Relaxed structures: Ge/Ge0.96875Sn0.03125 on Si0.75Ge0.25(001)

Each layer is strained to the substrate's lattice, and an alloy is one quasirandom cell.

A superlattice of the two layers (Ge95Sn), relaxed in r2SCAN:
96
Lattice="7.7584 0 0 0 7.7584 0 0 0 34.7848" pbc="T T T"
Ge 3.881 0 0.703
Ge 7.757 0 0.703
Ge 3.884 3.879 0.71
Ge 7.754 3.879 0.71
Ge 1.94 0 2.147
Ge 1.94 3.879 2.15
Ge 5.819 0 2.151
Ge 5.819 3.879 2.157
Ge 1.94 1.939 3.594
Ge 5.819 1.938 3.598
Ge 1.94 5.819 3.594
Ge 5.819 5.82 3.597
Ge 0.001 1.939 5.041
Ge 3.879 1.939 5.041
Ge 0.001 5.819 5.041
Ge 3.879 5.819 5.041
Ge 0 0 6.486
Ge 3.879 0 6.486
Ge 0 3.879 6.485
Ge 3.879 3.879 6.485
Ge 1.94 0 7.93
Ge 5.819 0 7.93
Ge 1.94 3.879 7.93
Ge 5.819 3.879 7.93
Ge 1.94 1.939 9.375
Ge 5.819 1.939 9.376
Ge 1.94 5.819 9.375
Ge 5.819 5.819 9.376
Ge 0.001 1.939 10.821
Ge 3.878 1.939 10.821
Ge 0.001 5.819 10.821
Ge 3.878 5.819 10.821
Ge 0.001 0 12.268
Ge 3.879 0 12.268
Ge 0.001 3.879 12.265
Ge 3.878 3.879 12.265
Ge 1.94 0 13.716
Ge 5.819 0 13.713
Ge 1.94 3.879 13.712
Ge 5.819 3.879 13.706
Ge 1.94 1.941 15.161
Ge 5.819 1.944 15.153
Ge 1.94 5.817 15.161
Ge 5.819 5.814 15.153
Ge 3.883 1.944 16.603
Ge 7.754 1.944 16.603
Ge 3.883 5.814 16.603
Ge 7.754 5.814 16.603
Ge 3.891 0 18.037
Ge 7.746 0 18.037
Ge 3.88 3.879 18.058
Ge 7.758 3.879 18.058
Ge 1.94 0 19.453
Ge 5.819 0 19.503
Ge 1.94 3.879 19.506
Ge 5.819 3.879 19.51
Ge 1.94 1.911 20.919
Ge 1.94 5.848 20.919
Ge 5.819 1.937 20.957
Ge 5.819 5.821 20.957
Ge 0.018 1.916 22.384
Ge 3.861 1.916 22.384
Ge 0.018 5.842 22.384
Ge 3.861 5.842 22.384
Ge 0.085 3.879 23.778
Ge 3.794 3.879 23.778
Ge 3.88 0 23.874
Ge 7.757 0 23.874
Ge 1.94 0 25.324
Ge 5.819 0 25.338
Ge 1.94 3.879 25.309
Sn 5.819 3.879 25.324
Ge 1.94 1.941 26.773
Ge 1.94 5.818 26.773
Ge 5.819 1.855 26.869
Ge 5.819 5.903 26.869
Ge 0.023 1.922 28.264
Ge 3.856 1.922 28.264
Ge 0.023 5.837 28.264
Ge 3.856 5.837 28.264
Ge 0.028 0 29.729
Ge 3.851 0 29.729
Ge 0.002 3.879 29.692
Ge 3.877 3.879 29.692
Ge 5.819 0 31.143
Ge 1.94 3.879 31.146
Ge 5.819 3.879 31.14
Ge 1.94 0 31.194
Ge 5.819 1.94 32.592
Ge 1.94 1.951 32.611
Ge 1.94 5.807 32.611
Ge 5.819 5.818 32.592
Ge 3.884 1.944 34.047
Ge 7.754 1.944 34.047
Ge 3.884 5.814 34.047
Ge 7.754 5.814 34.047
